Relaxed structures from a DFT study of CHCHCHCHC adsorbed on Ir(111)

They can include metastable forms and reference structures, such as a clean host or a free molecule. Learned potentials proposed many of the starting structures, and made any amorphous part.

A slab (C5H4Ir96), relaxed in rev-vdW-DF2 with the first 64 atoms held:
105
Lattice="10.9144 0 0 -5.4572 9.4522 0 0 0 27.5" pbc="T T F"
Ir 1.364 0.788 6
Ir 4.093 0.788 6
Ir 6.822 0.788 6
Ir 9.55 0.788 6
Ir 0 3.151 6
Ir 2.729 3.151 6
Ir 5.457 3.151 6
Ir 8.186 3.151 6
Ir -1.364 5.514 6
Ir 1.364 5.514 6
Ir 4.093 5.514 6
Ir 6.822 5.514 6
Ir -2.729 7.877 6
Ir 0 7.877 6
Ir 2.729 7.877 6
Ir 5.457 7.877 6
Ir 0 0 8.228
Ir 2.729 0 8.228
Ir 5.457 0 8.228
Ir 8.186 0 8.228
Ir -1.364 2.363 8.228
Ir 1.364 2.363 8.228
Ir 4.093 2.363 8.228
Ir 6.822 2.363 8.228
Ir -2.729 4.726 8.228
Ir 0 4.726 8.228
Ir 2.729 4.726 8.228
Ir 5.457 4.726 8.228
Ir -4.093 7.089 8.228
Ir -1.364 7.089 8.228
Ir 1.364 7.089 8.228
Ir 4.093 7.089 8.228
Ir 0 1.575 10.456
Ir 2.729 1.575 10.456
Ir 5.457 1.575 10.456
Ir 8.186 1.575 10.456
Ir -1.364 3.938 10.456
Ir 1.364 3.938 10.456
Ir 4.093 3.938 10.456
Ir 6.822 3.938 10.456
Ir -2.729 6.301 10.456
Ir 0 6.301 10.456
Ir 2.729 6.301 10.456
Ir 5.457 6.301 10.456
Ir -4.093 8.665 10.456
Ir -1.364 8.665 10.456
Ir 1.364 8.665 10.456
Ir 4.093 8.665 10.456
Ir 1.364 0.788 12.684
Ir 4.093 0.788 12.684
Ir 6.822 0.788 12.684
Ir 9.55 0.788 12.684
Ir 0 3.151 12.684
Ir 2.729 3.151 12.684
Ir 5.457 3.151 12.684
Ir 8.186 3.151 12.684
Ir -1.364 5.514 12.684
Ir 1.364 5.514 12.684
Ir 4.093 5.514 12.684
Ir 6.822 5.514 12.684
Ir -2.729 7.877 12.684
Ir 0 7.877 12.684
Ir 2.729 7.877 12.684
Ir 5.457 7.877 12.684
Ir 4.09 2.349 14.902
Ir -1.347 2.361 14.894
Ir 1.365 2.354 14.9
Ir 6.824 2.361 14.885
Ir -2.714 4.739 14.907
Ir 0.005 4.742 14.915
Ir 2.728 4.72 14.89
Ir 5.461 4.725 14.894
Ir -4.076 7.096 14.912
Ir -1.359 7.098 14.879
Ir 1.354 7.084 14.898
Ir 4.095 7.088 14.897
Ir -5.417 9.429 14.937
Ir -2.721 9.444 14.913
Ir -0.002 9.434 14.909
Ir 2.733 9.447 14.896
Ir -0.005 1.581 17.076
Ir 5.521 1.6 17.054
Ir 8.201 1.578 17.076
Ir -1.348 3.892 17.073
Ir 1.383 3.935 17.086
Ir 4.099 3.941 17.079
Ir 6.829 3.921 17.068
Ir -2.779 6.246 17.099
Ir 2.715 6.29 17.089
Ir 5.412 6.267 17.067
Ir 1.422 8.679 17.077
Ir 4.082 8.653 17.081
Ir 2.755 1.6 17.168
Ir 0.03 6.282 17.21
Ir -1.318 8.757 17.234
Ir -4.177 8.644 17.297
C -1.359 7.118 18.384
C 3.279 0.415 18.787
C -2.501 6.8 19.189
C -3.41 9.219 19.258
C -3.569 7.801 19.366
H 3.941 0.877 19.535
H 1.337 0.38 19.825
H -2.506 5.935 19.859
H 6.464 7.445 19.906

A slab (C5H4Ir96), relaxed in rev-vdW-DF2 with the first 64 atoms held:
105
Lattice="10.9144 0 0 -5.4572 9.4522 0 0 0 27.5" pbc="T T F"
Ir 1.364 0.788 6
Ir 4.093 0.788 6
Ir 6.822 0.788 6
Ir 9.55 0.788 6
Ir 0 3.151 6
Ir 2.729 3.151 6
Ir 5.457 3.151 6
Ir 8.186 3.151 6
Ir -1.364 5.514 6
Ir 1.364 5.514 6
Ir 4.093 5.514 6
Ir 6.822 5.514 6
Ir -2.729 7.877 6
Ir 0 7.877 6
Ir 2.729 7.877 6
Ir 5.457 7.877 6
Ir 0 0 8.228
Ir 2.729 0 8.228
Ir 5.457 0 8.228
Ir 8.186 0 8.228
Ir -1.364 2.363 8.228
Ir 1.364 2.363 8.228
Ir 4.093 2.363 8.228
Ir 6.822 2.363 8.228
Ir -2.729 4.726 8.228
Ir 0 4.726 8.228
Ir 2.729 4.726 8.228
Ir 5.457 4.726 8.228
Ir -4.093 7.089 8.228
Ir -1.364 7.089 8.228
Ir 1.364 7.089 8.228
Ir 4.093 7.089 8.228
Ir 0 1.575 10.456
Ir 2.729 1.575 10.456
Ir 5.457 1.575 10.456
Ir 8.186 1.575 10.456
Ir -1.364 3.938 10.456
Ir 1.364 3.938 10.456
Ir 4.093 3.938 10.456
Ir 6.822 3.938 10.456
Ir -2.729 6.301 10.456
Ir 0 6.301 10.456
Ir 2.729 6.301 10.456
Ir 5.457 6.301 10.456
Ir -4.093 8.665 10.456
Ir -1.364 8.665 10.456
Ir 1.364 8.665 10.456
Ir 4.093 8.665 10.456
Ir 1.364 0.788 12.684
Ir 4.093 0.788 12.684
Ir 6.822 0.788 12.684
Ir 9.55 0.788 12.684
Ir 0 3.151 12.684
Ir 2.729 3.151 12.684
Ir 5.457 3.151 12.684
Ir 8.186 3.151 12.684
Ir -1.364 5.514 12.684
Ir 1.364 5.514 12.684
Ir 4.093 5.514 12.684
Ir 6.822 5.514 12.684
Ir -2.729 7.877 12.684
Ir 0 7.877 12.684
Ir 2.729 7.877 12.684
Ir 5.457 7.877 12.684
Ir 0.01 -0.001 14.89
Ir 2.745 0.005 14.906
Ir 5.461 0.002 14.909
Ir 8.183 0.001 14.893
Ir -1.363 2.371 14.892
Ir 1.377 2.366 14.898
Ir 4.108 2.357 14.907
Ir 6.816 2.369 14.902
Ir -2.73 4.727 14.892
Ir 0.004 4.733 14.9
Ir 2.752 4.709 14.924
Ir 5.456 4.701 14.924
Ir -4.089 7.08 14.902
Ir -1.367 7.105 14.905
Ir 1.36 7.087 14.902
Ir 4.095 7.074 14.891
Ir 8.254 1.546 17.066
Ir -0.006 1.571 17.067
Ir 2.643 1.588 17.127
Ir -1.365 3.945 17.07
Ir 1.318 3.958 17.063
Ir -2.727 6.305 17.076
Ir -0.02 6.321 17.08
Ir 2.729 6.306 17.083
Ir 5.462 6.312 17.075
Ir -4.122 8.634 17.078
Ir 1.43 8.628 17.08
Ir 4.111 8.65 17.076
Ir 6.846 3.912 17.151
Ir -1.342 8.656 17.221
Ir 5.581 1.565 17.269
Ir 4.018 3.971 17.29
C 4.143 0.803 18.425
C 6.101 2.904 18.798
C 3.286 1.646 19.198
C 4.925 3.65 19.264
C 3.615 3.083 19.355
H 6.846 2.585 19.542
H 5.101 4.58 19.817
H 2.544 1.229 19.886
H 2.862 3.669 19.89

A slab (C5H4Ir96), relaxed in rev-vdW-DF2 with the first 64 atoms held:
105
Lattice="10.9144 0 0 -5.4572 9.4522 0 0 0 27.5" pbc="T T F"
Ir 1.364 0.788 6
Ir 4.093 0.788 6
Ir 6.822 0.788 6
Ir 9.55 0.788 6
Ir 0 3.151 6
Ir 2.729 3.151 6
Ir 5.457 3.151 6
Ir 8.186 3.151 6
Ir -1.364 5.514 6
Ir 1.364 5.514 6
Ir 4.093 5.514 6
Ir 6.822 5.514 6
Ir -2.729 7.877 6
Ir 0 7.877 6
Ir 2.729 7.877 6
Ir 5.457 7.877 6
Ir 0 0 8.228
Ir 2.729 0 8.228
Ir 5.457 0 8.228
Ir 8.186 0 8.228
Ir -1.364 2.363 8.228
Ir 1.364 2.363 8.228
Ir 4.093 2.363 8.228
Ir 6.822 2.363 8.228
Ir -2.729 4.726 8.228
Ir 0 4.726 8.228
Ir 2.729 4.726 8.228
Ir 5.457 4.726 8.228
Ir -4.093 7.089 8.228
Ir -1.364 7.089 8.228
Ir 1.364 7.089 8.228
Ir 4.093 7.089 8.228
Ir 0 1.575 10.456
Ir 2.729 1.575 10.456
Ir 5.457 1.575 10.456
Ir 8.186 1.575 10.456
Ir -1.364 3.938 10.456
Ir 1.364 3.938 10.456
Ir 4.093 3.938 10.456
Ir 6.822 3.938 10.456
Ir -2.729 6.301 10.456
Ir 0 6.301 10.456
Ir 2.729 6.301 10.456
Ir 5.457 6.301 10.456
Ir -4.093 8.665 10.456
Ir -1.364 8.665 10.456
Ir 1.364 8.665 10.456
Ir 4.093 8.665 10.456
Ir 1.364 0.788 12.684
Ir 4.093 0.788 12.684
Ir 6.822 0.788 12.684
Ir 9.55 0.788 12.684
Ir 0 3.151 12.684
Ir 2.729 3.151 12.684
Ir 5.457 3.151 12.684
Ir 8.186 3.151 12.684
Ir -1.364 5.514 12.684
Ir 1.364 5.514 12.684
Ir 4.093 5.514 12.684
Ir 6.822 5.514 12.684
Ir -2.729 7.877 12.684
Ir 0 7.877 12.684
Ir 2.729 7.877 12.684
Ir 5.457 7.877 12.684
Ir -1.355 2.364 14.892
Ir 1.379 2.368 14.901
Ir 4.098 2.388 14.926
Ir 6.815 2.367 14.891
Ir 0.013 4.732 14.908
Ir 2.735 4.734 14.907
Ir 5.443 4.728 14.919
Ir 8.182 4.725 14.904
Ir -1.352 7.073 14.906
Ir 1.367 7.079 14.907
Ir 4.1 7.072 14.901
Ir 6.825 7.077 14.893
Ir -5.446 9.444 14.893
Ir -2.718 9.444 14.896
Ir 0 9.447 14.903
Ir 2.731 9.441 14.894
Ir 2.736 1.513 17.063
Ir 0.013 1.554 17.067
Ir 5.474 1.554 17.084
Ir 8.198 1.571 17.079
Ir 1.341 3.848 17.124
Ir -1.4 3.912 17.077
Ir 6.846 3.915 17.081
Ir -2.714 6.287 17.079
Ir 5.463 6.312 17.149
Ir -4.081 8.648 17.074
Ir -1.346 8.624 17.08
Ir 1.369 8.717 17.076
Ir 4.109 8.711 17.057
Ir 0.008 6.303 17.229
Ir 4.103 3.848 17.289
Ir 2.793 6.385 17.273
C 1.409 5.536 18.432
C 4.215 6.172 18.798
C 1.713 4.369 19.201
C 4.27 4.784 19.27
C 3.121 3.936 19.356
H 4.313 6.98 19.538
H 5.162 4.468 19.824
H 3.25 2.987 19.885
H 0.981 3.93 19.886

A slab (C5H4Ir96), relaxed in rev-vdW-DF2 with the first 64 atoms held:
105
Lattice="10.9144 0 0 -5.4572 9.4522 0 0 0 27.5" pbc="T T F"
Ir 1.364 0.788 6
Ir 4.093 0.788 6
Ir 6.822 0.788 6
Ir 9.55 0.788 6
Ir 0 3.151 6
Ir 2.729 3.151 6
Ir 5.457 3.151 6
Ir 8.186 3.151 6
Ir -1.364 5.514 6
Ir 1.364 5.514 6
Ir 4.093 5.514 6
Ir 6.822 5.514 6
Ir -2.729 7.877 6
Ir 0 7.877 6
Ir 2.729 7.877 6
Ir 5.457 7.877 6
Ir 0 0 8.228
Ir 2.729 0 8.228
Ir 5.457 0 8.228
Ir 8.186 0 8.228
Ir -1.364 2.363 8.228
Ir 1.364 2.363 8.228
Ir 4.093 2.363 8.228
Ir 6.822 2.363 8.228
Ir -2.729 4.726 8.228
Ir 0 4.726 8.228
Ir 2.729 4.726 8.228
Ir 5.457 4.726 8.228
Ir -4.093 7.089 8.228
Ir -1.364 7.089 8.228
Ir 1.364 7.089 8.228
Ir 4.093 7.089 8.228
Ir 0 1.575 10.456
Ir 2.729 1.575 10.456
Ir 5.457 1.575 10.456
Ir 8.186 1.575 10.456
Ir -1.364 3.938 10.456
Ir 1.364 3.938 10.456
Ir 4.093 3.938 10.456
Ir 6.822 3.938 10.456
Ir -2.729 6.301 10.456
Ir 0 6.301 10.456
Ir 2.729 6.301 10.456
Ir 5.457 6.301 10.456
Ir -4.093 8.665 10.456
Ir -1.364 8.665 10.456
Ir 1.364 8.665 10.456
Ir 4.093 8.665 10.456
Ir 1.364 0.788 12.684
Ir 4.093 0.788 12.684
Ir 6.822 0.788 12.684
Ir 9.55 0.788 12.684
Ir 0 3.151 12.684
Ir 2.729 3.151 12.684
Ir 5.457 3.151 12.684
Ir 8.186 3.151 12.684
Ir -1.364 5.514 12.684
Ir 1.364 5.514 12.684
Ir 4.093 5.514 12.684
Ir 6.822 5.514 12.684
Ir -2.729 7.877 12.684
Ir 0 7.877 12.684
Ir 2.729 7.877 12.684
Ir 5.457 7.877 12.684
Ir 9.545 2.35 14.908
Ir 1.358 2.354 14.884
Ir 4.097 2.362 14.884
Ir 6.83 2.357 14.914
Ir -2.727 4.725 14.886
Ir 0.004 4.727 14.89
Ir 2.736 4.745 14.913
Ir 5.454 4.739 14.903
Ir -1.362 7.088 14.901
Ir 1.382 7.102 14.926
Ir 4.096 7.098 14.885
Ir 6.817 7.088 14.889
Ir -2.738 9.446 14.892
Ir 0.016 9.441 14.91
Ir 2.734 9.436 14.882
Ir 5.438 9.43 14.929
Ir 0.042 1.587 17.073
Ir 2.73 1.571 17.073
Ir 5.423 1.589 17.072
Ir 8.172 1.617 17.111
Ir -1.352 3.937 17.076
Ir 1.359 3.913 17.072
Ir 4.101 3.887 17.069
Ir 6.83 3.947 17.081
Ir -2.724 6.293 17.088
Ir -0.037 6.273 17.074
Ir -4.041 8.674 17.078
Ir -1.372 8.659 17.074
Ir 2.674 6.223 17.152
Ir 5.531 6.251 17.174
Ir 1.292 8.669 17.201
Ir 4.156 8.698 17.282
C 4.188 7.025 18.386
C 2.81 9.451 18.589
H 8.374 1.081 19.008
C 3.241 6.552 19.353
C 1.874 8.671 19.379
C 2.13 7.324 19.76
H 3.428 5.603 19.861
H 1.126 9.209 19.968
H 1.417 6.856 20.444

A slab (C5H4Ir96), relaxed in rev-vdW-DF2 with the first 64 atoms held:
105
Lattice="10.9144 0 0 -5.4572 9.4522 0 0 0 27.5" pbc="T T F"
Ir 1.364 0.788 6
Ir 4.093 0.788 6
Ir 6.822 0.788 6
Ir 9.55 0.788 6
Ir 0 3.151 6
Ir 2.729 3.151 6
Ir 5.457 3.151 6
Ir 8.186 3.151 6
Ir -1.364 5.514 6
Ir 1.364 5.514 6
Ir 4.093 5.514 6
Ir 6.822 5.514 6
Ir -2.729 7.877 6
Ir 0 7.877 6
Ir 2.729 7.877 6
Ir 5.457 7.877 6
Ir 0 0 8.228
Ir 2.729 0 8.228
Ir 5.457 0 8.228
Ir 8.186 0 8.228
Ir -1.364 2.363 8.228
Ir 1.364 2.363 8.228
Ir 4.093 2.363 8.228
Ir 6.822 2.363 8.228
Ir -2.729 4.726 8.228
Ir 0 4.726 8.228
Ir 2.729 4.726 8.228
Ir 5.457 4.726 8.228
Ir -4.093 7.089 8.228
Ir -1.364 7.089 8.228
Ir 1.364 7.089 8.228
Ir 4.093 7.089 8.228
Ir 0 1.575 10.456
Ir 2.729 1.575 10.456
Ir 5.457 1.575 10.456
Ir 8.186 1.575 10.456
Ir -1.364 3.938 10.456
Ir 1.364 3.938 10.456
Ir 4.093 3.938 10.456
Ir 6.822 3.938 10.456
Ir -2.729 6.301 10.456
Ir 0 6.301 10.456
Ir 2.729 6.301 10.456
Ir 5.457 6.301 10.456
Ir -4.093 8.665 10.456
Ir -1.364 8.665 10.456
Ir 1.364 8.665 10.456
Ir 4.093 8.665 10.456
Ir 1.364 0.788 12.684
Ir 4.093 0.788 12.684
Ir 6.822 0.788 12.684
Ir 9.55 0.788 12.684
Ir 0 3.151 12.684
Ir 2.729 3.151 12.684
Ir 5.457 3.151 12.684
Ir 8.186 3.151 12.684
Ir -1.364 5.514 12.684
Ir 1.364 5.514 12.684
Ir 4.093 5.514 12.684
Ir 6.822 5.514 12.684
Ir -2.729 7.877 12.684
Ir 0 7.877 12.684
Ir 2.729 7.877 12.684
Ir 5.457 7.877 12.684
Ir 2.737 0.001 14.903
Ir 5.466 0.001 14.914
Ir 6.813 2.338 14.899
Ir 9.543 2.348 14.903
Ir 1.365 2.363 14.888
Ir 4.103 2.353 14.903
Ir -0.002 4.737 14.896
Ir 2.73 4.734 14.9
Ir 5.46 4.72 14.903
Ir 8.184 4.723 14.9
Ir -4.085 7.088 14.889
Ir -1.35 7.096 14.896
Ir 1.373 7.115 14.928
Ir 4.087 7.094 14.888
Ir 2.719 9.449 14.89
Ir 5.449 9.45 14.901
Ir 0.038 1.598 17.073
Ir 2.691 1.605 17.06
Ir 8.208 1.638 17.133
Ir -1.362 3.942 17.08
Ir 1.362 3.946 17.079
Ir 4.102 3.942 17.084
Ir 6.823 3.921 17.082
Ir -2.716 6.301 17.077
Ir 0.004 6.286 17.07
Ir 2.749 6.253 17.081
Ir 5.474 6.293 17.082
Ir -4.089 8.649 17.081
Ir 5.404 1.586 17.209
Ir 4.188 8.622 17.156
Ir -1.393 8.679 17.154
Ir 1.379 8.615 17.296
C 8.354 0.038 18.375
C 4.856 0.276 18.762
C 0.524 8.867 19.248
H 4.165 0.715 19.501
H 0.138 7.894 19.606
C 8.186 0.261 19.794
C 1.489 9.428 20.234
H 8.997 0.672 20.398
H 6.628 0.125 21.271
